Relaxed structures: amorphous Si90Mg10 oxynitride with 29% N

A learned potential made each cell by melting and quenching, and DFT then relaxed it at 0 K.

A cell of the glass, with its volume free (Mg4N18O45Si34), relaxed in r2SCAN+rVV10:
101
Lattice="10.8783 0 0 0 10.8783 0 0 0 10.8783" pbc="T T T"
N 5.421 7.308 0.014
O 9.643 9.038 0.099
O 4.089 9.548 0.325
O 3.377 1.365 0.43
Si 8.617 5.173 0.361
N 7.083 9.329 0.397
Si 6.558 1.434 0.748
Si 4.721 5.932 0.666
Si 5.521 8.798 0.8
Si 0.235 9.246 0.756
Si 0.384 6.194 0.96
O 0.916 7.746 1.024
O 5.558 2.612 1.187
Mg 9.411 2.73 1.246
O 9.633 6.307 1.245
O 3.316 6.461 1.376
O 3.087 3.82 1.527
Si 3.945 2.423 1.603
O 7.972 4.28 1.63
O 5.541 5.188 1.807
O 7.215 0.592 2.004
Si 7.386 9.803 2.013
O 1.086 5.416 2.217
Si 2.706 5.196 2.282
O 0.365 9.839 2.273
N 5.809 9.214 2.43
Si 6.878 4.939 2.716
O 8.61 9.067 2.672
O 9.684 2.076 2.986
Mg 9.016 7.247 3.02
N 3.875 1.897 3.14
O 7.468 6.276 3.288
O 3.386 5.388 3.725
Si 0.151 9.549 3.846
O 6.494 3.869 3.866
O 1.138 1.373 4.128
Si 5.425 9.169 4.058
Si 10.334 1.341 4.21
O 4.515 7.84 4.174
Si 4.664 1.159 4.273
O 10.706 7.876 4.268
N 9.788 10.536 4.436
N 4.363 10.419 4.59
Si 3.859 6.507 4.815
O 6.915 9.501 4.789
N 1.573 9.426 4.862
O 5.78 1.774 5.236
Si 6.602 3.195 5.326
Si 8.378 10.028 5.332
Si 1.099 7.878 5.421
N 2.423 6.86 5.647
Si 2.965 10.173 5.567
Si 1.319 1.882 5.699
O 8.146 2.924 5.67
O 4.968 6.05 5.834
N 10.49 1.921 5.88
O 1.847 3.335 6.221
N 2.538 0.776 6.332
N 8.305 0.386 6.509
O 7.615 6.228 6.531
Si 8.983 1.947 6.631
O 6.045 3.997 6.597
O 8.875 8.917 6.587
O 3.605 9.194 6.717
Si 6.195 5.622 6.816
O 0.672 7.604 7.032
Si 2.169 6.833 7.372
Mg 9.063 6.982 7.478
Si 9.033 10.216 7.647
Si 2.204 3.718 7.779
N 2.789 5.304 7.872
Si 2.885 1.041 8.013
O 10.59 10.24 8.133
O 3.348 2.605 8.208
Si 4.169 9.06 8.247
O 8.9 2.219 8.255
O 10.099 5.694 8.368
N 5.661 6.06 8.383
O 1.443 1.098 8.725
O 0.892 3.664 8.725
N 3.171 7.596 8.686
O 5.649 8.658 8.701
N 3.777 10.699 8.841
Si 4.028 5.951 8.852
O 7.985 7.914 9.138
N 8.245 10.575 9.12
Si 0.483 0.055 9.45
Si 10.764 4.74 9.434
Si 6.507 7.095 9.485
Si 8.778 1.276 9.57
Si 8.26 9.212 10.133
O 10.246 1.02 10.258
O 4.122 5.128 10.26
O 0.904 5.727 10.392
O 7.471 5.898 10.394
Si 4.141 0.19 10.485
N 1.251 9.879 10.485
O 5.714 0.579 10.552
N 9.74 4.097 10.627
Mg 2.523 8.231 10.65
O 7.911 1.922 10.813

A cell of the glass, with its volume free (Mg4N18O43Si33), relaxed in r2SCAN+rVV10:
98
Lattice="10.7802 0 0 0 10.7802 0 0 0 10.7802" pbc="T T T"
O 8.862 1.127 0.047
N 4.258 1.934 0.124
N 8.922 5.936 0.097
Si 2.563 7.08 0.129
O 1.839 1.661 0.234
N 6.143 6.693 0.242
Si 5.858 2.503 0.316
Si 1.905 4.298 0.639
Mg 9.902 7.62 0.551
O 6.11 4.045 0.739
O 0.276 4.052 0.692
O 3.763 8.057 0.657
Si 7.602 0.341 0.841
O 2.085 5.859 1.052
Mg 10.615 1.213 1.37
Si 3.071 1.891 1.404
N 6.62 1.549 1.539
Si 5.955 5.489 1.469
O 8.409 10.157 1.837
N 2.67 3.461 1.915
O 4.536 5.433 2.229
O 0.802 10.497 2.282
O 9.97 8.026 2.408
O 3.139 0.843 2.603
O 7.11 5.759 2.594
Si 3.778 4.204 3.034
Si 8.884 9.089 2.952
Si 6.121 1.898 3.135
O 4.886 2.951 3.14
N 9.742 1.732 3.192
O 7.539 8.34 3.403
Si 2.005 10.725 3.373
Mg 0.689 8.434 3.611
O 5.761 0.417 3.733
Si 7.227 6.801 3.82
O 7.253 2.591 4.06
N 2.548 9.314 4.052
O 9.726 9.814 4.167
Si 10.313 0.595 4.309
Si 8.83 2.488 4.379
O 3.142 4.742 4.366
O 5.782 6.876 4.541
O 1.13 0.705 4.602
O 8.435 6.393 4.812
O 9.262 3.905 5.01
Si 5.603 0.066 5.285
N 1.069 7.709 5.544
Mg 2.428 5.954 5.594
Si 2.441 8.806 5.648
N 9.367 1.22 5.707
O 5.571 9.272 5.687
Si 5.244 7.686 5.822
O 4.342 0.893 5.882
Si 8.808 5.205 5.86
O 3.619 7.581 5.909
O 6.836 0.764 6.033
O 7.35 4.81 6.56
N 10.202 5.767 6.742
Si 10.758 7.425 6.801
Si 8.071 0.533 6.989
O 9.442 8.371 7.015
N 2.678 9.95 6.972
O 5.856 6.904 7.099
Si 10.226 1.849 7.172
Si 3.875 0.395 7.348
N 0.354 3.151 7.33
O 0.211 0.427 7.54
O 2.095 5.247 7.474
Si 6.194 5.372 7.583
Si 0.458 4.717 7.695
O 4.672 4.713 7.82
N 8.712 1.701 8.023
N 7.641 9.955 7.994
Si 1.665 0.035 8.06
O 0.885 7.763 8.142
O 5.192 0.171 8.265
N 2.806 1.319 8.339
Si 8.732 8.711 8.468
Si 3.286 5.095 8.668
O 6.918 5.179 9.007
O 7.737 7.538 8.973
Si 6.23 9.953 9.004
O 0.2 5.229 9.231
O 5.322 8.63 9.244
Si 0.589 8.694 9.441
O 1.528 10.005 9.449
Si 8.351 2.153 9.584
N 3.525 6.536 9.57
O 6.736 2.244 9.741
Si 2.926 2.202 9.782
N 2.665 3.92 9.813
N 9.775 8.949 9.756
O 9.128 3.484 9.88
Si 7.533 6.309 10.014
Si 4.831 7.504 10.28
Si 9.973 4.729 10.411
O 6.731 10.319 10.519
O 1.128 7.838 10.752

A cell of the glass, with its volume free (Mg3N18O44Si34), relaxed in r2SCAN+rVV10:
99
Lattice="10.8592 0 0 0 10.8592 0 0 0 10.8592" pbc="T T T"
N 8.023 6.43 0.026
Si 2.301 8.331 0.118
O 8.904 3.836 0.218
O 3.115 9.697 0.414
Si 4.461 2.697 0.62
Si 7.838 8.055 0.585
O 3.691 1.241 0.837
O 1.289 0.687 1.114
Si 8.32 5.057 1.069
O 6.37 8.482 1.148
N 4.66 6.005 1.345
O 6.924 4.584 1.648
O 9.013 8.435 1.598
Si 9.695 9.916 1.582
N 2.182 7.631 1.663
O 8.518 0.037 2.153
N 4.681 3.252 2.164
Si 5.415 4.769 2.241
O 9.33 5.265 2.345
O 5.712 10.852 2.319
Si 3.599 6.846 2.35
Si 5.716 9.12 2.539
Si 1.349 0.126 2.599
N 0.186 9.717 2.563
Mg 4.139 1.383 2.896
O 4.492 8.197 2.929
Si 1.499 8.613 2.953
Si 7.214 0.128 3.119
O 2.501 9.964 3.128
O 1.616 1.541 3.325
N 3.08 5.941 3.634
O 10.416 3.125 3.76
Si 9.787 4.626 3.783
O 5.836 5.34 3.804
N 6.878 9.392 3.752
N 7.707 1.309 4.214
O 0.152 5.523 4.318
O 1.294 7.771 4.308
Si 0.61 2.113 4.462
Si 1.684 6.151 4.55
O 7.953 7.079 4.587
O 10.585 0.735 4.716
O 3.908 1.097 4.7
N 8.286 4.343 4.714
Si 7.147 5.647 4.762
Si 7.635 8.654 5.059
Si 9.029 0.548 5.157
Si 7.759 2.728 5.255
Mg 4.211 5.827 5.327
O 8.778 9.804 5.397
N 1.677 2.65 5.675
Si 3.018 1.441 5.94
O 6.328 3.042 5.975
N 2.301 5.51 6.026
O 6.231 5.891 6.125
N 8.823 1.844 6.277
O 6.777 8.439 6.438
Si 1.625 4.105 6.601
O 2.315 0.196 6.706
O 4.058 2.018 7.05
O 0.085 4.603 7.085
Si 5.978 7.197 7.139
N 4.324 7.3 7.233
Si 5.524 2.584 7.303
O 0.176 1.298 7.758
Si 9.455 1.596 7.799
N 0.461 9.427 7.793
Si 1.23 0.025 7.895
O 2.324 3.734 8.048
O 6.412 1.566 8.188
O 5.118 3.878 8.214
Si 0.076 5.63 8.322
O 1.425 6.761 8.316
Si 3.168 6.909 8.348
O 8.831 0.199 8.367
O 6.831 6.799 8.532
N 9.85 6.955 8.511
O 9.151 2.909 8.705
Si 0.31 8.161 8.74
Si 3.641 4.014 8.905
O 3.686 5.605 9.209
Si 8.308 7.134 9.27
N 1.833 0.39 9.516
O 4.646 0.219 9.559
Si 6.042 1.067 9.696
O 0.03 4.762 9.675
O 3.334 7.807 9.77
Si 8.59 10.376 9.795
N 8.167 8.721 9.875
Si 9.99 3.439 9.986
O 0.817 8.282 10.309
Si 3.275 0.213 10.445
O 7.238 0.23 10.361
O 3.493 3.374 10.358
Mg 5.081 6.592 10.383
O 0.089 2.282 10.479
Si 0.507 0.736 10.589
O 5.825 2.356 10.644
N 9.96 10.592 10.837

A cell of the glass, with its volume free (Mg4N18O45Si34), relaxed in r2SCAN+rVV10:
101
Lattice="10.911 0 0 0 10.911 0 0 0 10.911" pbc="T T T"
Si 4.212 6.892 0.205
N 5.669 10.432 0.18
Si 3.025 1.541 0.276
N 2.728 6.018 0.271
Si 3.098 4.321 0.389
O 4.727 4.327 0.372
O 0.124 2.861 0.486
O 7.289 7.559 0.572
N 7.021 1.939 0.787
Si 7.92 3.352 0.801
O 2.981 0.098 0.987
Si 4.157 9.915 0.961
N 2.732 2.887 1.367
O 10.432 7.504 1.532
Mg 6.916 9.095 1.508
N 7.184 4.643 1.61
Si 5.551 4.859 1.686
N 5.014 6.533 1.764
Si 10.728 2.934 2.049
O 9.101 3.109 2.127
O 8.2 10.34 2.096
O 2.002 8.346 2.398
O 4.278 9.549 2.539
Mg 7.308 1.159 2.617
Si 0.415 8.207 2.706
O 10.729 9.702 2.813
Si 2.019 2.781 2.945
N 0.638 1.666 2.968
N 0.804 4.112 2.999
O 4.758 4.221 2.976
Si 9.251 10.091 3.284
Mg 8.124 4.768 3.361
Si 5.268 7.096 3.365
O 6.408 8.318 3.407
Si 3.098 8.87 3.491
N 5.985 2.034 3.928
O 9.308 0.642 4.002
O 3.134 2.58 4.102
O 3.924 7.611 4.123
Si 4.723 3.101 4.152
O 0.319 7.525 4.152
O 9.716 5.521 4.261
O 8.726 8.913 4.321
O 6.048 6.04 4.352
O 6.931 10.656 4.441
Si 10.668 1.432 4.454
Si 10.892 4.323 4.504
O 2.458 9.815 4.595
Si 7.148 9.077 4.687
N 9.991 2.946 5.052
Si 6.394 1.092 5.246
O 7.536 4.304 5.223
Si 10.526 6.624 5.302
O 0.62 0.577 5.498
N 4.901 3.875 5.732
Si 6.128 5.078 5.691
N 0.777 5.297 5.679
O 5.151 0.371 5.986
Si 1.612 10.258 5.962
Si 8.515 3.241 6.142
O 6.577 8.603 6.12
N 7.519 1.797 6.361
O 9.831 7.183 6.573
O 0.892 9.088 6.695
O 2.704 0.006 6.954
O 6.051 5.983 7.039
O 2.642 3.887 7.142
Si 1.591 5.076 7.111
Si 4.214 0.339 7.299
Si 4.217 3.429 7.267
N 8.752 4.019 7.55
O 7.747 10.388 7.534
Si 6.535 9.313 7.607
O 4.185 1.9 7.737
Si 7.73 1.057 7.93
Mg 0.185 7.855 7.915
N 5.003 9.996 8.199
N 1.533 6.2 8.266
O 5.056 4.17 8.451
Si 5.809 5.6 8.64
O 9.076 1.543 8.663
O 0.053 3.222 8.826
Si 9.3 3.191 8.843
O 6.554 1.26 9.051
N 6.685 8.438 9.066
O 7.236 5.817 9.377
O 4.818 6.461 9.62
Si 5.321 9.285 9.744
O 9.259 7.525 9.839
Si 1.519 6.229 9.945
Si 0.996 2.837 10.039
O 2.212 3.946 9.966
Si 7.619 7.299 9.967
O 1.844 1.458 10.058
O 0.87 7.841 10.091
O 8.713 3.618 10.323
O 4.466 1.754 10.508
Si 6.024 1.219 10.597
O 0.102 5.64 10.637
N 4.111 8.571 10.806
Si 10.47 7.173 10.861

A cell of the glass, with its volume free (Mg4N18O43Si33), relaxed in r2SCAN+rVV10:
98
Lattice="10.6663 0 0 0 10.6663 0 0 0 10.6663" pbc="T T T"
O 8.562 2.301 0.087
Si 7.775 6.429 0.133
N 7.986 10.106 0.214
Si 9.134 0.732 0.407
O 3.341 1.209 0.572
N 4.644 3.517 0.867
O 3.099 5.659 1.115
O 0.938 8.964 1.142
O 4.271 9.533 1.153
Si 9.794 5.763 1.478
Si 4.097 0.363 1.702
O 10.122 4.252 1.74
N 8.079 6.091 1.771
Si 4.226 4.838 1.941
Si 8.162 9.994 2.005
N 9.024 0.77 2.1
O 5.476 1.21 2.134
Si 5.447 2.831 2.217
Mg 8.962 2.795 2.191
O 5.524 5.796 2.189
O 0.142 6.759 2.308
O 6.957 3.557 2.384
Si 0.172 8.384 2.42
O 9.241 8.74 2.483
Si 6.978 5.235 2.714
N 6.816 9.377 2.76
O 3.161 0.385 2.993
N 4.421 3.713 3.372
Mg 7.808 7.676 3.528
O 0.929 9.001 3.715
O 7.49 5.799 4.126
O 8.915 3.12 4.16
Si 6.416 9.945 4.235
Si 3.671 0.317 4.513
N 4.764 9.665 4.728
N 7.352 0.611 4.958
O 4.506 1.602 4.965
O 2.821 7.79 5.031
Si 4.789 3.196 5.051
O 5.209 6.778 5.069
Si 1.3 8.309 5.129
Si 7.742 2.277 5.203
O 0.047 7.26 5.209
O 2.282 0.348 5.32
O 7.271 8.842 5.322
O 0.991 3.298 5.392
N 6.449 3.367 5.407
Si 10.01 3.379 5.397
Si 4.39 8.072 5.374
Mg 6.502 5.507 5.712
O 9.681 4.884 5.951
N 9.253 2.109 6.237
Si 7.65 10.152 6.261
N 3.701 3.808 6.388
Si 10.572 6.17 6.399
Si 1.982 4.085 6.458
O 1.46 5.63 6.514
O 1.313 9.094 6.579
Si 2.02 10.547 6.836
N 9.235 10.013 6.928
O 4.656 8.363 7.044
Si 9.892 0.91 7.25
O 6.35 10.491 7.213
O 0.849 0.813 7.468
O 3.507 10.6 7.524
O 6.563 5.953 7.626
N 9.923 6.978 7.739
Si 4.955 9.86 7.748
O 1.678 3.609 7.991
Si 4.176 3.721 8.1
Si 9.455 8.668 8.056
O 5.769 3.589 8.227
O 8.221 3.817 8.346
Mg 5.031 6.942 8.43
Si 6.888 4.681 8.563
O 7.881 8.668 8.57
O 9.236 1.357 8.669
O 3.78 2.44 9.016
O 3.828 5.134 8.97
Si 9.052 2.838 9.295
N 10.658 8.681 9.313
Si 10.627 6.909 9.363
N 5.326 9.586 9.388
Si 1.185 4.151 9.454
O 10.361 3.677 9.56
N 1.33 5.868 9.648
N 3.752 7.496 9.894
Si 6.994 9.157 9.881
O 2.421 9.824 9.906
O 6.93 5.216 10.094
Si 2.974 6.098 10.171
Si 3.871 9.084 10.297
Si 0.857 9.709 10.37
N 9.477 6.4 10.507
O 0.018 0.432 10.551
Si 3.489 2.663 10.598
O 2.073 3.455 10.603
O 6.795 7.705 10.608

A cell of the glass, with its volume free (Mg4N18O45Si34), relaxed in r2SCAN+rVV10:
101
Lattice="10.9493 0 0 0 10.9493 0 0 0 10.9493" pbc="T T T"
N 4.809 1.406 0.019
Si 6.143 9.295 0.044
Si 4.697 6.973 0.198
O 0.363 5.392 0.266
O 7.455 8.377 0.378
Si 1.413 0.831 0.59
O 1.241 10.162 0.556
O 0.062 1.537 0.887
Si 0.752 6.757 1.054
Mg 10.551 3.29 1.326
O 5.311 9.787 1.336
N 2.663 1.283 1.684
Si 4.385 1.456 1.693
N 4.844 7.205 1.865
O 10.443 7.334 1.953
O 1.828 6.315 2.181
N 4.164 3.144 2.299
Si 4.724 8.743 2.444
O 6.722 4.34 2.478
Si 2.536 2.615 2.77
N 1.213 3.609 2.788
O 9.416 3.709 2.841
O 5.093 0.696 3.007
O 8.381 6.21 3.159
Mg 6.376 6.744 3.203
Si 5.318 3.896 3.251
Si 8.147 4.5 3.321
Si 1.454 5.171 3.299
Si 9.91 6.848 3.399
O 3.63 9.565 3.363
O 5.888 8.995 3.716
O 0 5.705 3.982
Si 4.936 10.359 4.071
O 2.825 1.911 4.307
O 2.673 5.147 4.352
N 5.394 5.323 4.446
N 5.573 2.813 4.54
O 9.815 8.025 4.483
O 8.64 10.42 4.55
Mg 10.103 3.617 4.897
N 8.045 4.244 4.987
Si 4.312 1.828 5.104
Si 3.9 5.672 5.25
O 10.46 1.67 5.251
Si 6.471 4.004 5.442
Si 9.076 9.1 5.432
N 4.854 0.207 5.578
Si 9.328 0.583 5.597
O 3.539 7.228 5.597
Mg 1.452 2.118 5.968
O 7.958 1.306 6.133
O 7.885 8.27 6.185
O 1.559 8.929 6.334
O 3.65 2.395 6.483
O 0.628 3.877 6.471
N 10.028 10.127 6.487
O 3.921 4.826 6.615
Si 2.4 7.593 6.719
O 1.308 6.418 6.831
N 6.182 3.422 7.021
O 1.463 0.515 7.183
Si 0.615 9.975 7.17
Si 5.16 10.787 7.303
Si 7.24 2.058 7.378
Si 4.494 3.518 7.454
N 5.671 9.139 7.523
Si 0.887 5.033 7.575
Si 7.04 8.138 7.581
O 6.438 6.641 7.934
O 3.23 7.747 8.119
N 6.155 0.979 8.171
O 8.517 2.486 8.279
N 3.763 10.456 8.314
O 10.575 5.362 8.542
O 2.106 4.721 8.63
Si 4.336 8.834 8.609
Si 2.201 0.101 8.682
O 4.092 2.571 8.725
O 8.085 8.462 8.769
O 4.695 4.852 8.87
N 1.006 9.785 8.852
Si 6.194 5.563 9.134
O 7.379 4.544 9.178
Si 8.236 3.256 9.705
Si 3.228 4.908 9.751
Si 6.186 1.098 9.946
N 2.139 1.198 9.954
Si 10.079 5.265 10.101
Si 3.495 2.193 10.163
Si 8.667 8.133 10.248
N 4.91 8.407 10.161
O 9.164 6.609 10.324
O 6.753 10.583 10.294
O 7.221 2.224 10.444
Si 0.537 9.236 10.4
O 9.875 9.164 10.505
N 9.482 3.81 10.59
O 5.966 6.069 10.65
O 3.335 6.237 10.636
O 3.101 3.659 10.762
O 1.127 7.781 10.831
